Relaxed point defects in Al17O21N3 (P1)

Each is one defect in a periodic cell, named by the atoms that it adds and removes. Nearby atoms may have rearranged, and its site needn't be the most stable one. Unless it was free, the lattice is the bulk crystal's, which may come from another functional.

Co in place of one Al atom (Al33CoN6O42), relaxed in r2SCAN:
82
Lattice="2.8381 -3.8657 -8.3717 5.5998 -7.9232 0.0009 -5.7124 -7.9225 -0.0019" pbc="T T T"
O 2.858 -9.814 -8.366
O 2.811 -17.754 -8.347
O 2.814 -13.745 -8.254
O 2.862 -5.828 -8.265
O -0.036 -13.631 -8.198
O 5.619 -13.627 -8.205
Al -1.411 -13.872 -7.006
Al 1.352 -13.863 -7.013
Al 4.245 -13.87 -7.002
Al -0.029 -10.884 -6.973
Al 5.622 -10.876 -6.977
Al 1.404 -5.94 -7.017
Al 2.808 -16.697 -6.884
O -1.57 -11.884 -6.928
O 1.51 -11.875 -6.929
O 4.085 -11.878 -6.931
O 7.159 -11.877 -6.925
Al 2.862 -8.774 -6.891
O 1.433 -7.757 -6.854
O 1.382 -15.678 -6.844
O 4.231 -15.681 -6.788
O 4.286 -7.76 -6.791
O 2.87 -5.812 -5.651
Al 0.008 -15.811 -5.606
O -0.046 -13.833 -5.645
O 2.817 -13.735 -5.642
Al 0.059 -7.894 -5.607
O 0.011 -5.912 -5.649
Al 2.77 -11.859 -5.491
O -2.792 -9.918 -5.471
O 2.862 -9.913 -5.475
O -0.061 -9.827 -5.503
O 5.603 -9.824 -5.504
Al 2.83 -3.936 -5.497
O -1.506 -11.772 -4.175
O 4.162 -11.766 -4.186
O -1.364 -7.951 -4.165
O 4.293 -7.949 -4.171
Al 2.776 -6.919 -4.165
N 1.535 -3.823 -4.156
N 1.235 -15.882 -4.133
Al 2.721 -14.836 -4.145
Al 0.027 -12.804 -4.11
N 1.495 -11.747 -4.14
Al -1.438 -9.856 -4.131
Al 1.392 -9.86 -4.129
Al 4.224 -9.855 -4.144
Al -4.258 -9.848 -4.119
N 1.291 -7.969 -4.138
Al 0.061 -4.888 -4.112
Al -0.07 -15.763 -2.759
O -2.831 -9.908 -2.821
O 2.845 -9.918 -2.801
O -0.06 -9.837 -2.838
O 5.593 -9.824 -2.844
Al -0.012 -7.851 -2.759
O 2.769 -13.761 -2.65
Co -2.896 -11.843 -2.73
Al 2.725 -11.827 -2.656
O 0.016 -5.952 -2.656
O 2.816 -5.846 -2.664
O -0.028 -13.866 -2.649
O -1.421 -4.046 -1.501
O -1.439 -11.983 -1.427
O 1.378 -11.934 -1.401
Al -0.06 -10.932 -1.388
N -1.301 -7.82 -1.378
N 4.352 -7.802 -1.379
O 1.419 -4.008 -1.441
Al -0.014 -3.002 -1.412
Al -1.52 -13.809 -1.284
Al 1.383 -13.765 -1.265
Al -2.8 -8.83 -1.33
Al 2.857 -8.812 -1.335
O -4.338 -7.832 -1.317
O 1.318 -7.827 -1.323
Al -1.46 -5.91 -1.289
Al 1.447 -5.826 -1.289
Al -0.053 -7.921 -0.005
Al 5.597 -7.919 -0.004
O -2.855 -6.033 -0.039
O 2.79 -6.028 -0.043

Co in place of one Al atom (Al33CoN6O42, charge +2, atomic moments summing to 1.7 μB), relaxed in r2SCAN:
82
Lattice="2.8381 -3.8657 -8.3717 5.5998 -7.9232 0.0009 -5.7124 -7.9225 -0.0019" pbc="T T T"
O 2.82 -17.752 -8.355
O 2.809 -13.745 -8.255
Al 2.817 -11.797 -8.328
O 2.867 -5.817 -8.26
O -0.047 -13.659 -8.192
O 5.613 -13.621 -8.202
Al 1.35 -13.87 -7.004
Al 4.246 -13.882 -6.998
Al -0.012 -10.902 -6.953
Al 5.628 -10.877 -6.972
Al 4.297 -5.96 -6.991
Al 1.403 -5.939 -7.022
Al 2.806 -16.702 -6.884
O 1.381 -15.685 -6.858
O -1.559 -11.875 -6.925
O 1.518 -11.886 -6.929
O 4.091 -11.876 -6.926
O 7.164 -11.871 -6.901
Al 2.86 -8.781 -6.893
O 1.436 -7.76 -6.877
O 4.236 -15.696 -6.777
O 4.283 -7.77 -6.798
Al 0.007 -15.812 -5.615
O -0.049 -13.835 -5.644
O 2.819 -13.734 -5.643
Al 0.078 -7.896 -5.632
O 0.018 -5.917 -5.644
O 2.872 -5.798 -5.644
Al 2.774 -11.861 -5.484
Al -2.851 -11.845 -5.521
O -2.798 -9.917 -5.456
O 2.865 -9.92 -5.479
O -0.064 -9.821 -5.496
O 5.627 -9.841 -5.489
O -1.52 -11.761 -4.153
O 4.163 -11.769 -4.178
N 1.309 -7.961 -4.162
O 4.302 -7.953 -4.175
Al 2.797 -6.921 -4.184
N 1.239 -15.867 -4.135
Al 2.722 -14.822 -4.149
Al 0.024 -12.815 -4.112
N 1.477 -11.735 -4.132
Al 1.409 -9.85 -4.145
Al 4.226 -9.854 -4.148
Al -4.257 -9.817 -4.143
Al -1.436 -9.835 -4.13
O -1.361 -7.939 -4.113
Al 0.036 -4.909 -4.123
N 1.561 -3.844 -4.11
O 5.612 -9.831 -2.858
Al -0.082 -15.76 -2.77
O -2.851 -9.925 -2.815
O 2.838 -9.911 -2.808
O -0.095 -9.775 -2.792
Al 0.046 -7.816 -2.811
Al 2.715 -11.809 -2.655
O 2.799 -5.835 -2.66
Co 2.789 -3.92 -2.72
O -0.039 -13.864 -2.644
O 2.789 -13.753 -2.648
O 0.003 -5.952 -2.643
O -1.477 -11.976 -1.484
O -1.416 -4.004 -1.502
O 1.432 -4.004 -1.464
O 1.373 -11.947 -1.392
Al -0.053 -10.929 -1.381
N 4.34 -7.808 -1.38
Al -0.019 -2.961 -1.407
Al -1.516 -13.828 -1.278
Al 1.386 -13.78 -1.289
Al -2.893 -8.884 -1.313
Al 2.846 -8.821 -1.336
N -1.362 -7.851 -1.314
O -4.358 -7.834 -1.324
O 1.276 -7.827 -1.334
Al -1.42 -5.815 -1.328
Al 1.456 -5.845 -1.268
O -2.778 -6.135 -0.097
Al 5.591 -7.917 0.001
O 0.01 -5.958 -0.02
O 2.792 -6.032 -0.044

Co in place of one Al atom (Al33CoN6O42, charge -2, atomic moments summing to 2 μB), relaxed in r2SCAN:
82
Lattice="2.8381 -3.8657 -8.3717 5.5998 -7.9232 0.0009 -5.7124 -7.9225 -0.0019" pbc="T T T"
Al 2.776 -11.788 -8.369
O 2.793 -17.744 -8.344
O 2.818 -13.752 -8.276
O -0.048 -13.639 -8.225
O 5.62 -13.617 -8.174
O 2.863 -5.828 -8.24
Al -1.409 -13.871 -7
Al 1.344 -13.855 -7.016
Al 4.237 -13.868 -6.99
O 1.498 -11.907 -6.955
Al -0.014 -10.879 -6.956
Al 5.644 -10.874 -6.989
Al 1.408 -5.929 -6.999
Al 2.785 -16.694 -6.871
O 1.374 -15.659 -6.871
O -1.564 -11.879 -6.931
O 4.094 -11.876 -6.934
O 7.175 -11.884 -6.938
Al 2.843 -8.778 -6.895
O 1.425 -7.742 -6.868
O 4.22 -15.683 -6.785
O 4.267 -7.759 -6.803
O -0.037 -13.807 -5.679
O 2.803 -13.746 -5.673
O 2.857 -5.795 -5.657
Al -0.024 -15.834 -5.588
O 2.683 -9.955 -5.603
O 5.778 -9.787 -5.626
Al 0.067 -7.898 -5.606
O 0.02 -5.926 -5.648
Al 2.795 -11.831 -5.47
O -2.77 -9.921 -5.473
O -0.082 -9.81 -5.507
Al 2.824 -3.922 -5.488
O 4.102 -11.991 -4.155
O -1.494 -11.78 -4.188
O -1.357 -7.936 -4.166
O 4.359 -7.699 -4.185
Al 2.789 -6.892 -4.151
N 1.252 -15.876 -4.138
Al 2.72 -14.82 -4.15
Al 0.025 -12.816 -4.119
N 1.484 -11.761 -4.141
Al -1.428 -9.857 -4.143
Al 1.474 -9.851 -4.12
Co 4.222 -9.844 -4.129
N 1.303 -7.953 -4.137
Al 0.067 -4.888 -4.112
N 1.547 -3.836 -4.137
Al 1.379 -1.942 -4.131
Al -0.102 -15.803 -2.786
O -2.782 -9.926 -2.803
O -0.072 -9.825 -2.846
Al -0.005 -7.86 -2.761
Al 2.757 -11.811 -2.678
O 2.66 -9.954 -2.65
O 5.787 -9.783 -2.688
Al 2.775 -3.894 -2.655
O -0.025 -13.858 -2.627
O 2.763 -13.781 -2.628
O 0.037 -5.96 -2.643
O 2.816 -5.824 -2.647
O -1.473 -11.964 -1.502
O -1.408 -4.051 -1.479
O 1.368 -11.962 -1.39
Al -0.045 -10.937 -1.417
Al -2.81 -8.816 -1.35
N -1.3 -7.817 -1.381
N 4.348 -7.815 -1.37
O 1.431 -4.029 -1.391
Al 0.004 -3.01 -1.383
Al -1.508 -13.832 -1.304
Al 1.386 -13.775 -1.269
Al 2.845 -8.822 -1.317
O -4.326 -7.798 -1.292
O 1.31 -7.817 -1.307
Al -1.461 -5.908 -1.291
Al 1.438 -5.85 -1.278
O 2.8 -6.037 -0.066
Al -5.706 -7.926 -0.013
O -2.846 -6.029 -0.024
O 0.018 -5.955 -0.006

Co in place of one Al atom (Al33CoN6O42, charge -4), loosely relaxed in r2SCAN:
82
Lattice="2.8381 -3.8657 -8.3717 5.5998 -7.9232 0.0009 -5.7124 -7.9225 -0.0019" pbc="T T T"
O 2.863 -5.802 -8.363
O 2.809 -13.766 -8.26
O 5.653 -9.911 -8.324
O -0.014 -13.64 -8.244
O 5.616 -13.596 -8.244
Al -1.393 -13.887 -7.082
Al 1.421 -5.929 -7.057
Al 1.357 -13.861 -7.015
Al 4.249 -13.85 -7.018
O -1.527 -11.796 -7.03
O 7.157 -11.836 -6.975
Al 0.006 -10.844 -7.017
Al 2.788 -16.706 -6.91
O 1.373 -15.686 -6.866
O 1.5 -11.886 -6.948
O 4.062 -11.9 -6.924
Al 5.595 -10.92 -6.926
O 1.356 -7.745 -6.935
O 4.194 -15.678 -6.827
O 4.311 -7.754 -6.803
Al 2.781 -8.198 -5.966
O 2.953 -5.651 -5.946
O -0.014 -13.837 -5.704
O 2.792 -13.741 -5.664
O -0.018 -5.937 -5.732
Al -0.015 -15.843 -5.598
O -0.12 -9.839 -5.553
Al 0.039 -7.906 -5.637
Al -2.854 -11.838 -5.53
Al 2.754 -11.844 -5.47
O -2.801 -9.9 -5.501
O 5.64 -9.874 -5.497
O 2.816 -9.924 -5.41
Co 2.654 -6.753 -4.325
Al 2.725 -14.823 -4.163
N 1.408 -11.802 -4.155
O -1.495 -11.722 -4.213
O 4.016 -11.735 -4.155
Al -1.444 -9.849 -4.155
O 4.432 -8.134 -4.205
O -1.414 -7.966 -4.19
Al 0.846 -5.458 -4.154
N 1.265 -15.898 -4.145
Al -0.086 -12.861 -4.149
Al 1.362 -9.921 -4.096
Al 4.235 -9.943 -4.118
N 1.176 -8.103 -4.148
N 1.603 -3.801 -4.149
Al 1.431 -1.96 -4.132
Al -0.112 -15.783 -2.811
O -2.819 -9.921 -2.809
O -0.105 -9.884 -2.826
O 2.806 -9.948 -2.769
O 5.62 -9.87 -2.822
O 2.759 -13.783 -2.668
Al 2.756 -11.863 -2.729
Al 0.012 -7.872 -2.738
O -0.028 -13.88 -2.649
O 0.03 -5.989 -2.632
Al 2.772 -3.919 -2.63
O 2.758 -5.729 -2.409
O -1.457 -11.946 -1.467
O -1.46 -4.063 -1.499
O 1.38 -11.949 -1.428
Al -0.045 -10.944 -1.392
Al -2.808 -8.821 -1.366
Al 2.849 -8.78 -1.395
O -4.335 -7.83 -1.353
N -1.317 -7.849 -1.398
N 4.36 -7.806 -1.394
O 1.416 -3.948 -1.355
Al -0.053 -3.054 -1.415
Al 1.384 -13.777 -1.316
O 1.306 -7.888 -1.308
Al -1.398 -5.906 -1.286
Al 4.152 -5.913 -1.283
Al 1.427 -5.778 -1.144
O -2.858 -6.029 -0.096
O 0.003 -6.038 -0.068
Al -0.109 -15.844 -0.035
O -0.038 -13.867 -0.014
Al -0.06 -7.866 -0.007

Co in place of one Al atom (Al33CoN6O42, charge -3, atomic moments summing to 1.1 μB), loosely relaxed in r2SCAN:
82
Lattice="2.8381 -3.8657 -8.3717 5.5998 -7.9232 0.0009 -5.7124 -7.9225 -0.0019" pbc="T T T"
O 2.814 -13.759 -8.269
O 5.612 -13.615 -8.255
O 5.655 -9.898 -8.346
O 2.855 -5.799 -8.342
O -0.034 -13.635 -8.228
Al -1.418 -13.87 -7.051
Al 1.406 -5.93 -7.075
Al 1.349 -13.855 -7.018
Al 4.243 -13.854 -7.032
O -1.55 -11.836 -7.008
O 7.151 -11.838 -6.979
Al 0 -10.879 -7.022
Al 2.78 -16.705 -6.918
O 1.365 -15.68 -6.867
O 4.195 -15.686 -6.851
O 1.509 -11.896 -6.948
O 4.076 -11.903 -6.941
Al 5.595 -10.899 -6.943
O 1.406 -7.73 -6.878
O 4.275 -7.727 -6.741
O 2.881 -5.701 -5.878
Al 2.791 -8.166 -5.832
O -0.033 -13.823 -5.675
O 2.803 -13.749 -5.672
Al 0.016 -7.93 -5.683
O -0.021 -5.936 -5.74
Al -0.009 -15.838 -5.6
O -0.119 -9.868 -5.562
Al 2.794 -11.852 -5.486
O -2.792 -9.904 -5.507
O 5.65 -9.864 -5.502
Al 2.843 -3.924 -5.533
O 2.855 -9.929 -5.397
Al 2.731 -14.83 -4.164
O -1.485 -11.767 -4.216
N 1.467 -11.803 -4.162
O 4.09 -11.776 -4.163
Al -1.434 -9.869 -4.169
N 1.198 -8.125 -4.242
O 4.401 -8.123 -4.218
O -1.394 -7.972 -4.206
N 1.607 -3.786 -4.15
N 1.262 -15.895 -4.147
Al -0.016 -12.828 -4.144
Al 4.262 -9.959 -4.116
Al -4.266 -9.867 -4.14
Al 1.382 -9.945 -4.117
Co 2.479 -6.719 -4.105
Al 0.628 -5.301 -4.149
O -0.074 -9.879 -2.858
Al -0.112 -15.786 -2.814
O 2.827 -9.957 -2.781
O -2.802 -9.92 -2.816
O 5.627 -9.868 -2.82
Al 0.006 -7.872 -2.783
O -0.044 -13.876 -2.675
O 2.761 -13.789 -2.669
Al 2.777 -11.875 -2.719
O -0.009 -5.988 -2.629
Al 2.777 -3.892 -2.621
O 2.809 -5.701 -2.441
O -1.448 -11.925 -1.464
O -1.454 -4.065 -1.486
O 1.381 -11.954 -1.443
Al -0.032 -10.93 -1.401
Al -2.808 -8.824 -1.361
Al 2.86 -8.799 -1.394
N -1.308 -7.864 -1.414
O 1.324 -7.879 -1.36
O -4.34 -7.83 -1.354
N 4.355 -7.8 -1.403
O 1.418 -3.957 -1.365
Al -0.047 -3.052 -1.397
Al 1.389 -13.78 -1.321
Al -1.403 -5.917 -1.269
Al 4.172 -5.895 -1.274
Al 1.43 -5.785 -1.161
O 0.013 -6.056 -0.083
O -2.863 -6.044 -0.087
O -0.035 -13.871 -0.019
Al -0.054 -7.876 -0.028
Al 5.596 -7.923 -0.04

Co in place of one Al atom (Al33CoN6O42, charge -1, atomic moments summing to 2.8 μB), loosely relaxed in r2SCAN:
82
Lattice="2.8381 -3.8657 -8.3717 5.5998 -7.9232 0.0009 -5.7124 -7.9225 -0.0019" pbc="T T T"
O 2.801 -17.732 -8.36
Al 2.782 -11.784 -8.368
O 5.627 -9.891 -8.369
O 2.848 -9.818 -8.341
O 2.859 -5.81 -8.3
O 2.809 -13.75 -8.25
O -0.036 -13.624 -8.204
O 5.622 -13.617 -8.21
Al 1.342 -13.864 -7.005
Al 4.252 -13.868 -7.003
O -1.563 -11.851 -6.964
Al -0.03 -10.88 -6.986
Al 5.626 -10.89 -6.958
Al 1.424 -5.929 -7.014
Al 4.287 -5.946 -7.01
Al 2.803 -16.697 -6.881
O 1.508 -11.877 -6.928
O 4.082 -11.887 -6.925
O 7.159 -11.85 -6.948
Al 2.864 -8.76 -6.859
O 1.427 -7.756 -6.865
O 1.378 -15.678 -6.846
O 4.227 -15.68 -6.79
O 4.294 -7.759 -6.796
O 2.869 -5.742 -5.792
O -0.042 -13.832 -5.652
O 0.012 -5.913 -5.653
Al -0.003 -15.822 -5.587
O 2.817 -13.737 -5.642
Al 0.061 -7.9 -5.607
Al 2.776 -11.863 -5.485
O -2.791 -9.915 -5.472
O 2.868 -9.926 -5.467
O -0.075 -9.841 -5.518
O 5.626 -9.848 -5.501
Al 2.829 -3.94 -5.499
O -1.492 -11.771 -4.19
O 4.171 -11.78 -4.182
O -1.387 -7.961 -4.161
O 4.41 -8.036 -4.182
N 1.263 -15.899 -4.131
Al 2.722 -14.839 -4.145
Al 0.011 -12.802 -4.122
N 1.497 -11.756 -4.139
Al -4.256 -9.868 -4.128
Al -1.434 -9.867 -4.138
Al 1.385 -9.869 -4.126
Al 4.242 -9.864 -4.138
N 1.215 -8.025 -4.135
Co 2.759 -6.912 -4.146
Al 0.101 -4.892 -4.116
N 1.563 -3.833 -4.135
Al -0.075 -15.77 -2.778
O -2.812 -9.924 -2.792
O -0.076 -9.857 -2.827
O 2.848 -9.927 -2.796
O 5.616 -9.853 -2.833
Al -0.02 -7.852 -2.757
O -0.032 -13.861 -2.655
O 2.766 -13.76 -2.653
Al 2.723 -11.829 -2.656
O 0.012 -5.944 -2.64
Al 2.768 -3.908 -2.629
O 2.803 -5.758 -2.516
O -1.48 -11.945 -1.463
O -1.438 -4.046 -1.493
O 1.365 -11.934 -1.403
Al -0.069 -10.933 -1.383
N -1.302 -7.812 -1.37
N 4.358 -7.8 -1.384
O 1.397 -3.988 -1.373
Al -0.033 -3.005 -1.397
Al 1.374 -13.766 -1.278
Al -2.804 -8.815 -1.336
Al 2.857 -8.796 -1.349
O -4.335 -7.817 -1.325
O 1.31 -7.825 -1.306
Al -1.46 -5.903 -1.288
Al 4.174 -5.895 -1.273
Al 1.444 -5.821 -1.243
Al -0.116 -15.838 -0.012
O -2.859 -6.025 -0.05

Co in place of one Al atom (Al33CoN6O42, charge +1, atomic moments summing to 0.9 μB), loosely relaxed in r2SCAN:
82
Lattice="2.8381 -3.8657 -8.3717 5.5998 -7.9232 0.0009 -5.7124 -7.9225 -0.0019" pbc="T T T"
O 2.796 -17.747 -8.351
O 2.862 -9.809 -8.368
O 2.808 -13.751 -8.259
O 2.865 -5.827 -8.261
O -0.037 -13.64 -8.206
O 5.621 -13.629 -8.2
Al -1.407 -13.874 -7.007
Al 1.352 -13.859 -7.011
Al 4.243 -13.873 -7.004
Al -0.019 -10.877 -6.974
Al 5.618 -10.878 -6.982
Al 1.403 -5.944 -7.014
Al 2.809 -16.693 -6.884
O 1.378 -15.68 -6.857
O -1.564 -11.878 -6.93
O 1.509 -11.877 -6.932
O 4.084 -11.879 -6.936
O 7.16 -11.873 -6.904
Al 2.86 -8.777 -6.887
O 4.233 -15.683 -6.783
O 1.437 -7.756 -6.849
O 4.286 -7.762 -6.795
Al 0.008 -15.808 -5.612
O -0.049 -13.832 -5.647
O 2.819 -13.734 -5.646
Al 0.063 -7.896 -5.608
O 0.017 -5.91 -5.644
O 2.87 -5.801 -5.641
Al 2.773 -11.86 -5.494
Al -2.854 -11.85 -5.523
O -2.8 -9.923 -5.463
O 2.87 -9.916 -5.472
O -0.064 -9.83 -5.498
O 5.625 -9.839 -5.495
O -1.522 -11.768 -4.161
O 4.176 -11.77 -4.189
O 4.301 -7.954 -4.171
O -1.365 -7.948 -4.161
Al 2.781 -6.93 -4.174
N 1.238 -15.866 -4.134
Al 2.725 -14.822 -4.145
Al 0.035 -12.811 -4.112
N 1.497 -11.749 -4.141
Al 1.397 -9.862 -4.131
Al 4.227 -9.86 -4.143
Al -4.253 -9.815 -4.135
Al -1.427 -9.841 -4.137
N 1.293 -7.97 -4.134
Al 0.042 -4.917 -4.109
N 1.563 -3.839 -4.116
O 5.614 -9.837 -2.854
Al -0.069 -15.758 -2.761
O -2.841 -9.919 -2.82
O 2.85 -9.924 -2.801
O -0.065 -9.836 -2.84
Al -0.011 -7.854 -2.757
Al 2.721 -11.827 -2.651
O 2.808 -5.834 -2.659
Co 2.79 -3.916 -2.719
O -0.046 -13.86 -2.644
O 2.768 -13.755 -2.646
O 0.026 -5.95 -2.646
O -1.482 -11.974 -1.485
O -1.415 -4.045 -1.5
O 1.438 -4.008 -1.462
O 1.361 -11.933 -1.402
Al -0.061 -10.918 -1.393
N -1.303 -7.818 -1.38
N 4.347 -7.813 -1.38
Al -0.027 -2.986 -1.407
Al 1.381 -13.761 -1.262
Al -2.805 -8.815 -1.32
Al 2.853 -8.825 -1.334
O -4.344 -7.827 -1.319
O 1.318 -7.831 -1.321
Al -1.465 -5.909 -1.282
Al 1.438 -5.859 -1.278
Al 4.193 -5.909 -1.277
Al -0.058 -7.926 -0.004
Al 5.598 -7.92 -0.004
O -2.859 -6.028 -0.039
O 2.792 -6.022 -0.048
